Relaxed structures: R-3c IrF3(10-14) on F-43m CdS(110)

2 cells of IrF3(10-14) on 3 of CdS(110), with [20-2-1] along [1-1-2]; the film is strained by +3.9% and −0.8% in the plane and −2.5% along its normal. The learned potential PET-MAD placed the film on the substrate, for up to three pairs of terminations. DFT then relaxed up to 6 Å on each side of the interface, with the rest of the substrate held and the rest of the film rigid, and the same atoms of each slab alone.

The strained slab of R-3c IrF3(10-14) alone (84 F and 28 Ir atoms), relaxed in r2SCAN+rVV10:
112
Lattice="4.1451 5.862 0 -8.2902 5.862 0 0 0 32" pbc="T T F"
F -6.473 4.917 6.596
F -0.562 3.533 6.91
F -0.58 7.825 6.859
F 3.34 5.345 7.413
F -3.005 3.874 8.069
Ir -1.216 4.787 8.159
F 0.531 5.771 8.15
F -7.143 6.993 8.241
Ir 0.794 7.755 8.154
F -3.611 8.893 8.195
Ir -3.271 10.868 8.228
Ir -5.391 7.963 8.286
F 1.817 3.644 8.969
F -5.571 4.517 9.023
F -1.547 1.754 9.142
F -2.083 6.438 9.068
F -4.763 6.865 9.846
F -0.775 4.307 10.026
F 0.104 8.049 9.989
F -4.27 10.969 10.007
Ir -1.021 0.836 10.826
F 0.733 1.801 10.81
Ir -5.098 3.725 10.787
Ir 1.026 3.784 10.791
F -3.336 4.678 10.801
F 1.356 5.756 10.819
Ir -3.026 6.655 10.805
F -2.719 8.633 10.784
F -6.088 5.272 11.623
F -5.47 9.168 11.599
F -1.918 2.433 11.654
F -1.246 6.358 11.672
F 0.167 3.911 12.593
F 3.625 5.862 12.593
F -3.978 6.841 12.593
F -0.52 8.793 12.593
Ir -2.866 2.551 13.407
F -2.55 4.528 13.408
Ir -7.011 5.482 13.407
Ir -0.791 5.481 13.407
F 0.966 6.437 13.406
F -6.695 7.459 13.408
Ir -4.936 8.412 13.407
F -3.179 9.368 13.406
F -1.07 2.177 14.226
F 2.403 4.12 14.224
F -5.215 5.108 14.226
F -1.742 7.051 14.224
F -3.795 2.704 15.177
F -0.337 4.656 15.178
F -7.94 5.635 15.177
F -4.482 7.587 15.178
Ir -0.608 1.344 15.992
F 1.149 2.3 15.991
Ir -4.753 4.275 15.992
Ir 1.462 4.276 15.992
F -2.996 5.231 15.991
F 1.778 6.252 15.993
Ir -2.683 7.207 15.992
F -2.367 9.183 15.993
F -1.559 2.914 16.809
F -5.704 5.845 16.809
F -0.887 6.832 16.811
F -5.032 9.763 16.811
F -0.154 0.518 17.762
F -4.299 3.449 17.762
F 0.533 4.429 17.762
F -3.612 7.36 17.762
Ir -2.5 3.07 18.577
F -2.184 5.046 18.578
Ir -6.645 6.001 18.577
Ir -0.424 5.999 18.577
F 1.332 6.955 18.576
F -6.329 7.977 18.578
Ir -4.569 8.931 18.577
F -2.813 9.886 18.576
F -0.703 2.695 19.395
F 2.769 4.638 19.394
F -4.848 5.626 19.395
F -1.376 7.569 19.394
F -3.43 3.228 20.347
F -7.575 6.159 20.347
F 0.07 5.2 20.356
F -4.075 8.131 20.356
Ir -0.218 1.881 21.178
F 1.554 2.827 21.192
Ir -4.363 4.812 21.178
Ir 1.87 4.81 21.196
F -2.591 5.758 21.192
F 2.166 6.794 21.179
Ir -2.275 7.741 21.196
F -1.98 9.726 21.179
F -1.097 3.46 22.048
F -5.242 6.391 22.048
F -0.512 7.428 22.096
F -4.657 10.359 22.096
F 0.217 1.008 22.92
F -3.928 3.939 22.92
F 1.095 4.955 23.048
F -3.05 7.886 23.048
Ir -2.125 3.559 23.816
Ir -0.007 6.448 23.774
Ir -6.271 6.49 23.816
F 1.757 7.433 23.837
Ir -4.152 9.379 23.774
F -2.388 10.364 23.837
F -1.795 5.52 23.863
F -5.94 8.451 23.863
F -0.467 3.4 24.726
F -4.612 6.331 24.726
F -3.139 3.589 25.414
F -7.284 6.52 25.414

The interface (33 Cd, 84 F, 28 Ir and 33 S atoms), relaxed in r2SCAN+rVV10:
178
Lattice="4.1451 5.862 0 -8.2902 5.862 0 0 0 53.76" pbc="T T F"
S -2.065 1.59 7.038
S -6.21 7.452 7.038
S -2.065 7.452 7.038
Cd 0.007 0.443 7.687
Cd -4.138 6.305 7.687
Cd 0.007 6.305 7.687
Cd -2.067 2.965 9.136
Cd 2.078 2.965 9.136
Cd -2.067 8.827 9.136
S -4.14 4.418 9.305
S 0.005 4.418 9.305
S -4.14 10.28 9.305
S -2.069 1.511 11.276
S -6.214 7.373 11.276
S -2.069 7.373 11.276
Cd 0.003 0.048 11.37
Cd -4.142 5.91 11.37
Cd 0.003 5.91 11.37
Cd -2.072 2.931 13.38
Cd 2.072 2.931 13.38
S -4.145 4.396 13.38
S 0 4.397 13.38
Cd -2.072 8.793 13.38
S -4.145 10.258 13.38
Cd 0 0 15.453
S -2.073 1.466 15.453
Cd -4.145 5.862 15.453
Cd 0 5.862 15.453
S -6.218 7.327 15.453
S -2.073 7.328 15.453
Cd -2.072 2.931 17.526
Cd 2.072 2.931 17.526
S -4.145 4.396 17.526
S 0 4.397 17.526
Cd -2.072 8.793 17.526
S -4.145 10.258 17.526
Cd 0 0 19.598
S -2.073 1.466 19.598
Cd -4.145 5.862 19.598
Cd 0 5.862 19.598
S -6.218 7.327 19.598
S -2.073 7.328 19.598
Cd -2.072 2.931 21.671
Cd 2.072 2.931 21.671
S -4.145 4.396 21.671
S 0 4.397 21.671
Cd -2.072 8.793 21.671
S -4.145 10.258 21.671
Cd -0.048 0.196 23.596
Cd 0.036 5.954 23.626
S -2.048 7.342 23.717
Cd -4.078 5.808 23.801
S -6.162 7.325 23.766
S -2.13 1.578 23.889
S -4.044 10.084 25.348
S -0.359 4.26 25.475
Cd 1.93 3.3 25.591
Cd -1.783 8.979 25.603
S -3.971 4.569 26.068
Cd -2.099 2.638 26.44
Cd -3.741 11.42 27.37
Cd -0.488 5.562 27.565
Cd -4.481 6.667 27.628
S 1.991 6.272 27.661
S -2.193 7.636 27.728
S -6.734 7.742 27.684
F -0.981 3.204 28.619
F -4.723 9.904 28.753
F -5.57 5.159 29.011
F -0.594 6.334 29.605
Ir 0.575 2.444 29.671
F -4.133 2.979 29.721
F 0.866 4.413 29.708
F 0.206 0.475 29.828
Ir 2.565 5.443 29.754
Ir -1.731 7.867 29.943
Ir -3.829 4.92 29.958
F -3.473 6.894 30.204
F -2.779 9.514 30.617
F -1.992 4.714 30.722
F -6.048 7.709 30.67
F 1.661 6.94 30.779
F -0.373 2.597 31.538
F 2.973 4.385 31.526
F -4.816 5.261 31.672
F -1.179 7.526 31.886
F -7.41 5.953 32.412
Ir -3.587 9.834 32.444
F -3.19 3.087 32.503
Ir -1.421 4.013 32.48
F 0.331 4.993 32.461
Ir -5.645 6.9 32.463
Ir 0.643 6.978 32.511
F -3.896 7.861 32.546
F 1.752 2.621 33.31
F -2.447 5.546 33.297
F 2.452 6.53 33.278
F -1.797 9.54 33.344
F -1.002 3.189 34.259
F -5.147 6.12 34.259
F -0.315 7.1 34.259
F -4.461 10.031 34.259
F 0.484 0.834 35.073
Ir 0.797 2.81 35.074
F -3.661 3.765 35.073
F 1.113 4.786 35.075
Ir -3.349 5.741 35.074
Ir 2.872 5.74 35.074
F -3.033 7.717 35.075
Ir -1.273 8.671 35.074
F -1.552 5.366 35.892
F 1.92 7.31 35.891
F -5.697 8.297 35.892
F -2.225 10.241 35.891
F -0.132 2.962 36.844
F 3.326 4.914 36.844
F -4.277 5.893 36.844
F -0.819 7.845 36.844
F -2.849 3.579 37.66
Ir -1.09 4.533 37.658
F 0.667 5.489 37.657
F -6.994 6.511 37.66
Ir -5.235 7.464 37.658
Ir 0.98 7.465 37.658
F -3.478 8.42 37.657
Ir -3.165 10.396 37.658
F -1.369 1.229 38.477
F 2.104 3.172 38.475
F -5.514 4.16 38.477
F -2.042 6.103 38.475
F -0.636 3.708 39.429
F -4.781 6.638 39.429
F 0.051 7.618 39.429
F -4.094 10.549 39.429
F 0.85 1.352 40.242
Ir 1.163 3.328 40.243
F -3.295 4.283 40.242
F 1.479 5.304 40.244
Ir -2.982 6.259 40.243
Ir 3.239 6.258 40.243
F -2.666 8.235 40.244
Ir -0.907 9.189 40.243
F -1.858 1.966 41.06
F -6.003 4.897 41.06
F -1.186 5.884 41.062
F -5.331 8.815 41.062
F 0.239 3.52 42.019
F 3.73 5.453 42.02
F -3.906 6.451 42.019
F -0.415 8.384 42.02
Ir -2.77 2.14 42.86
F -2.47 4.122 42.876
Ir -6.915 5.071 42.86
Ir -0.714 5.082 42.862
F 1.055 6.026 42.875
F -6.615 7.054 42.876
Ir -4.859 8.013 42.862
F -3.09 8.957 42.875
F -0.963 1.75 43.711
F 2.461 3.726 43.71
F -5.108 4.681 43.711
F -1.684 6.657 43.71
F -0.2 4.266 44.611
F -4.345 7.197 44.611
F 0.431 8.208 44.607
F -3.714 11.139 44.607
Ir -0.422 1.069 45.5
Ir -4.567 4 45.5
Ir 1.643 4.003 45.501
Ir -2.502 6.934 45.501
F 1.353 2 45.587
F -2.792 4.931 45.587
F 1.933 5.985 45.603
F -2.212 8.916 45.603
F -1.024 2.443 46.676
F -5.17 5.374 46.676
F -1.007 6.817 46.677
F -5.152 9.748 46.677

The strained slab of R-3c IrF3(10-14) alone (84 F and 28 Ir atoms), relaxed in r2SCAN+rVV10:
112
Lattice="4.1451 5.862 0 -8.2902 5.862 0 0 0 32" pbc="T T F"
F -1.161 2.419 7.052
F -5.306 5.351 7.052
F -0.994 6.699 7.059
F -5.139 9.628 7.059
F 0.072 0.24 8.148
F -4.072 3.171 8.147
F 0.68 4.207 8.145
F -3.464 7.138 8.145
Ir 0.353 2.223 8.194
Ir 2.457 5.132 8.195
Ir -3.791 5.155 8.194
Ir -1.688 8.064 8.195
F -1.939 4.89 9.083
F 1.59 6.791 9.084
F -6.085 7.821 9.084
F -2.556 9.723 9.083
F -0.393 2.499 10.004
F 2.965 4.518 10.003
F -4.538 5.431 10.003
F -1.179 7.45 10.003
F -3.192 3.113 10.803
Ir -1.421 4.053 10.806
F 0.332 5.017 10.802
F -7.337 6.043 10.803
Ir -5.566 6.985 10.806
Ir 0.629 7 10.806
F -3.813 7.948 10.802
Ir -3.516 9.931 10.806
F 1.772 2.679 11.648
F -2.373 5.609 11.649
F 2.414 6.622 11.648
F -1.732 9.553 11.648
F -0.97 3.246 12.602
F -5.115 6.177 12.602
F -0.284 7.156 12.602
F -4.429 10.087 12.602
F 0.516 0.89 13.416
Ir 0.828 2.866 13.417
F -3.629 3.821 13.416
F 1.144 4.842 13.418
Ir -3.317 5.797 13.417
Ir 2.904 5.796 13.417
F -3.001 7.773 13.418
Ir -1.241 8.727 13.417
F -1.52 5.422 14.235
F 1.952 7.366 14.233
F -5.665 8.353 14.235
F -2.193 10.297 14.233
F -0.101 3.018 15.187
F 3.358 4.97 15.187
F -4.246 5.95 15.187
F -0.787 7.901 15.187
F -2.817 3.636 16.003
Ir -1.058 4.589 16.001
F 0.699 5.545 16.001
F -6.963 6.567 16.003
Ir -5.203 7.52 16.001
Ir 1.012 7.521 16.001
F -3.446 8.476 16.001
Ir -3.134 10.453 16.001
F -1.337 1.285 16.82
F 2.135 3.228 16.818
F -5.482 4.216 16.82
F -2.01 6.159 16.818
F -0.604 3.764 17.772
F -4.749 6.695 17.772
F 0.083 7.674 17.772
F -4.062 10.605 17.772
F 0.882 1.408 18.585
Ir 1.195 3.384 18.586
F -3.263 4.339 18.585
F 1.511 5.36 18.587
Ir -2.95 6.315 18.586
Ir 3.27 6.314 18.586
F -2.634 8.291 18.587
Ir -0.875 9.245 18.586
F -1.827 2.022 19.403
F -5.972 4.953 19.403
F -1.154 5.94 19.405
F -5.299 8.871 19.405
F 0.271 3.576 20.362
F 3.762 5.509 20.363
F -3.874 6.507 20.362
F -0.383 8.44 20.363
Ir -2.738 2.196 21.203
F -2.438 4.179 21.219
Ir -6.883 5.127 21.203
Ir -0.682 5.138 21.205
F 1.087 6.082 21.218
F -6.583 7.11 21.219
Ir -4.827 8.069 21.205
F -3.059 9.013 21.218
F -0.931 1.806 22.054
F 2.493 3.782 22.053
F -5.077 4.737 22.054
F -1.652 6.713 22.053
F -0.168 4.322 22.954
F -4.313 7.253 22.954
F 0.463 8.264 22.951
F -3.682 11.195 22.951
Ir -0.39 1.125 23.843
Ir -4.535 4.056 23.843
Ir 1.675 4.059 23.844
Ir -2.47 6.99 23.844
F 1.385 2.056 23.93
F -2.76 4.987 23.93
F 1.965 6.041 23.946
F -2.18 8.972 23.946
F -0.993 2.499 25.019
F -5.138 5.43 25.019
F -0.975 6.873 25.02
F -5.12 9.804 25.02

The interface (33 Cd, 84 F, 28 Ir and 33 S atoms), relaxed in r2SCAN+rVV10:
178
Lattice="4.1451 5.862 0 -8.2902 5.862 0 0 0 53.76" pbc="T T F"
S -2.065 1.59 6.756
S -6.21 7.452 6.756
S -2.065 7.452 6.756
Cd 0.007 0.443 7.405
Cd -4.138 6.305 7.405
Cd 0.007 6.305 7.405
Cd -2.067 2.965 8.853
Cd 2.078 2.965 8.853
Cd -2.067 8.827 8.853
S -4.14 4.418 9.022
S 0.005 4.418 9.022
S -4.14 10.28 9.022
S -2.069 1.511 10.994
S -6.214 7.373 10.994
S -2.069 7.373 10.994
Cd 0.003 0.048 11.088
Cd -4.142 5.91 11.088
Cd 0.003 5.91 11.088
Cd -2.072 2.931 13.098
Cd 2.072 2.931 13.098
S -4.145 4.396 13.098
S 0 4.397 13.098
Cd -2.072 8.793 13.098
S -4.145 10.258 13.098
Cd 0 0 15.171
S -2.073 1.466 15.171
Cd -4.145 5.862 15.171
Cd 0 5.862 15.171
S -6.218 7.327 15.171
S -2.073 7.328 15.171
Cd -2.072 2.931 17.243
Cd 2.072 2.931 17.243
S -4.145 4.396 17.243
S 0 4.397 17.243
Cd -2.072 8.793 17.243
S -4.145 10.258 17.243
Cd 0 0 19.316
S -2.073 1.466 19.316
Cd -4.145 5.862 19.316
Cd 0 5.862 19.316
S -6.218 7.327 19.316
S -2.073 7.328 19.316
Cd -2.072 2.931 21.388
Cd 2.072 2.931 21.388
S -4.145 4.396 21.388
S 0 4.397 21.388
Cd -2.072 8.793 21.388
S -4.145 10.258 21.388
Cd -0.001 0.144 23.315
Cd 0.024 6.073 23.282
Cd -4.149 5.857 23.429
S -6.172 7.384 23.497
S -2.124 7.354 23.523
S -2.053 1.605 23.62
S -0.025 4.356 25.133
S -3.871 10.236 25.27
Cd 2.21 3.236 25.415
S -4.367 4.254 25.378
Cd -2.142 3.175 25.902
Cd -2.12 8.409 25.925
Cd 0.104 0.461 26.832
Cd 0.269 5.596 27.255
Cd -4.914 5.679 27.37
S -2.322 6.095 27.404
S -6.248 7.806 27.619
F -0.644 8.459 27.774
F -0.33 3.454 27.93
S 2.006 7.167 27.873
F -4.924 10.466 28.073
F -6.263 4.566 28.699
Ir 0.826 2.812 29.409
F 1.129 4.806 29.433
F -3.425 4.062 29.508
Ir 2.876 5.8 29.549
Ir -3.051 6.063 29.465
F -2.858 8.052 29.596
Ir -1.102 9 29.618
F 0.486 0.851 29.682
F -0.127 7.393 30.409
F -0.835 3.463 30.477
F -4.9 6.215 30.525
F -4.463 10.151 30.576
F 1.856 2.656 31.165
F 2.502 6.87 31.249
F -2.356 5.801 31.4
F -1.599 9.644 31.469
F -3.077 3.314 32.218
Ir -1.321 4.274 32.21
F 0.453 5.215 32.166
F -7.225 6.164 32.242
Ir -5.456 7.106 32.207
Ir 0.769 7.195 32.199
F -3.708 8.071 32.23
Ir -3.412 10.051 32.248
F -0.34 2.715 33.032
F 3.077 4.612 33.039
F -4.509 5.575 33.074
F -1.022 7.517 33.063
F -1.767 5.059 33.999
F 1.691 7.009 34
F -5.912 7.99 33.999
F -2.454 9.94 34
F 0.262 0.532 34.813
Ir 0.578 2.507 34.814
F -3.883 3.463 34.813
F 0.891 4.484 34.815
Ir -3.567 5.438 34.814
Ir 2.648 5.44 34.814
F -3.255 7.415 34.815
Ir -1.497 8.371 34.814
F -1.219 2.881 35.631
F -5.364 5.812 35.631
F -0.544 6.802 35.633
F -4.69 9.733 35.633
F 1.508 2.354 36.584
F -2.637 5.285 36.584
F 2.195 6.265 36.584
F -1.95 9.196 36.584
F -3.438 2.759 37.4
Ir -1.68 3.716 37.399
F 0.079 4.669 37.398
F -7.583 5.69 37.4
Ir -5.825 6.647 37.399
Ir 0.395 6.644 37.399
F -4.066 7.6 37.398
Ir -3.75 9.575 37.399
F -0.728 2.147 38.218
F 2.743 4.087 38.216
F -4.873 5.078 38.218
F -1.403 7.018 38.216
F -2.133 4.54 39.169
F 1.325 6.491 39.169
F -6.278 7.471 39.169
F -2.821 9.422 39.169
Ir 0.212 1.989 39.984
F 0.524 3.965 39.985
Ir -3.933 4.92 39.984
Ir 2.282 4.922 39.984
F 4.041 5.876 39.983
F -3.621 6.896 39.985
Ir -1.863 7.853 39.984
F -0.104 8.807 39.983
F -1.586 2.362 40.8
F -5.731 5.294 40.8
F -0.911 6.284 40.802
F -5.056 9.215 40.802
F 1.132 1.81 41.758
F -3.013 4.741 41.758
F 1.809 5.731 41.757
F -2.336 8.662 41.757
Ir -2.067 3.163 42.586
F -0.302 4.111 42.6
Ir -6.213 6.093 42.586
Ir 0.006 6.092 42.586
F -4.447 7.042 42.6
F 0.312 8.072 42.596
Ir -4.139 9.023 42.586
F -3.833 11.003 42.596
F -1.144 1.633 43.506
F 2.399 3.522 43.496
F -5.289 4.564 43.506
F -1.746 6.453 43.496
F -2.488 3.968 44.379
F 0.89 5.948 44.386
F -6.633 6.899 44.379
F -3.255 8.879 44.386
Ir -0.024 1.6 45.274
F 0.228 3.588 45.34
Ir -4.169 4.531 45.274
Ir 2.012 4.566 45.267
F 3.808 5.451 45.302
F -3.917 6.519 45.34
Ir -2.133 7.497 45.267
F -0.337 8.382 45.302
F 1.759 5.421 46.946
F -2.386 8.351 46.946
F 0.865 1.606 46.952
F -3.28 4.537 46.952

The strained slab of R-3c IrF3(10-14) alone (84 F and 28 Ir atoms), relaxed in r2SCAN+rVV10:
112
Lattice="4.1451 5.862 0 -8.2902 5.862 0 0 0 33.6" pbc="T T F"
F 1.49 3.078 7.244
F 2.599 6.698 7.345
F -0.856 8.165 7.608
F -2.335 10.304 8.526
F 0.582 1.073 8.912
Ir 0.942 3.043 8.999
F 1.193 5.041 9.043
Ir 2.947 6.015 9.02
Ir -1.258 8.937 9.27
F -3.782 4.181 9.372
F -2.936 7.91 9.445
Ir -3.429 6.052 9.795
F -5.334 6.655 9.788
F 0.013 7.453 9.927
F -0.743 3.177 10.088
F -4.585 10.335 10.134
F -1.575 5.541 10.266
F 1.555 2.844 10.928
F 2.566 6.603 10.907
F -1.676 9.825 11.043
F -3.013 3.259 11.715
Ir -1.23 4.194 11.719
F -7.361 6.263 11.717
Ir 0.801 7.14 11.726
Ir -5.62 7.228 11.709
F 0.516 5.155 11.775
F -3.844 8.185 11.84
Ir -3.499 10.147 11.797
F 2.99 4.555 12.604
F -4.574 5.681 12.586
F -1.011 7.55 12.557
F -0.556 2.602 12.707
F -1.815 5.022 13.542
F 1.643 6.973 13.542
F -5.96 7.953 13.542
F -2.502 9.904 13.542
F 0.215 0.496 14.356
Ir 0.53 2.47 14.356
F -3.93 3.426 14.356
F 0.843 4.447 14.358
Ir -3.615 5.402 14.356
Ir 2.601 5.404 14.356
F -3.302 7.378 14.358
Ir -1.544 8.335 14.356
F -1.267 2.844 15.173
F -5.412 5.775 15.173
F -0.592 6.766 15.175
F -4.737 9.697 15.175
F 1.46 2.318 16.127
F -2.685 5.249 16.127
F 2.147 6.229 16.127
F -1.998 9.16 16.127
F -3.485 2.723 16.942
Ir -1.727 3.679 16.941
F 0.032 4.633 16.94
F -7.63 5.654 16.942
Ir -5.872 6.61 16.941
Ir 0.347 6.608 16.941
F -4.113 7.564 16.94
Ir -3.798 9.539 16.941
F -0.775 2.111 17.76
F 2.695 4.051 17.758
F -4.92 5.042 17.76
F -1.45 6.982 17.758
F -2.181 4.504 18.711
F 1.277 6.455 18.711
F -6.326 7.435 18.711
F -2.868 9.386 18.711
Ir 0.164 1.952 19.526
F 0.477 3.929 19.527
Ir -3.981 4.883 19.526
Ir 2.235 4.886 19.526
F 3.993 5.839 19.525
F -3.668 6.86 19.527
Ir -1.911 7.817 19.526
F -0.152 8.77 19.525
F -1.633 2.326 20.343
F -5.778 5.257 20.343
F -0.958 6.248 20.345
F -5.103 9.179 20.345
F 1.085 1.774 21.301
F -3.061 4.705 21.301
F 1.762 5.695 21.299
F -2.383 8.626 21.299
Ir -2.115 3.126 22.129
F -0.35 4.075 22.143
Ir -6.26 6.057 22.129
Ir -0.042 6.056 22.129
F -4.495 7.006 22.143
F 0.265 8.036 22.138
Ir -4.187 8.987 22.129
F -3.88 10.967 22.138
F -1.192 1.597 23.048
F 2.351 3.486 23.038
F -5.337 4.527 23.048
F -1.794 6.417 23.038
F -2.536 3.932 23.921
F 0.843 5.912 23.928
F -6.681 6.863 23.921
F -3.303 8.843 23.928
Ir -0.071 1.564 24.816
Ir -4.216 4.495 24.816
Ir 1.964 4.53 24.809
F 3.76 5.415 24.845
Ir -2.181 7.461 24.809
F -0.385 8.346 24.845
F 0.18 3.552 24.882
F -3.965 6.483 24.882
F 0.818 1.569 26.494
F -3.327 4.5 26.494
F 1.711 5.384 26.488
F -2.434 8.315 26.488
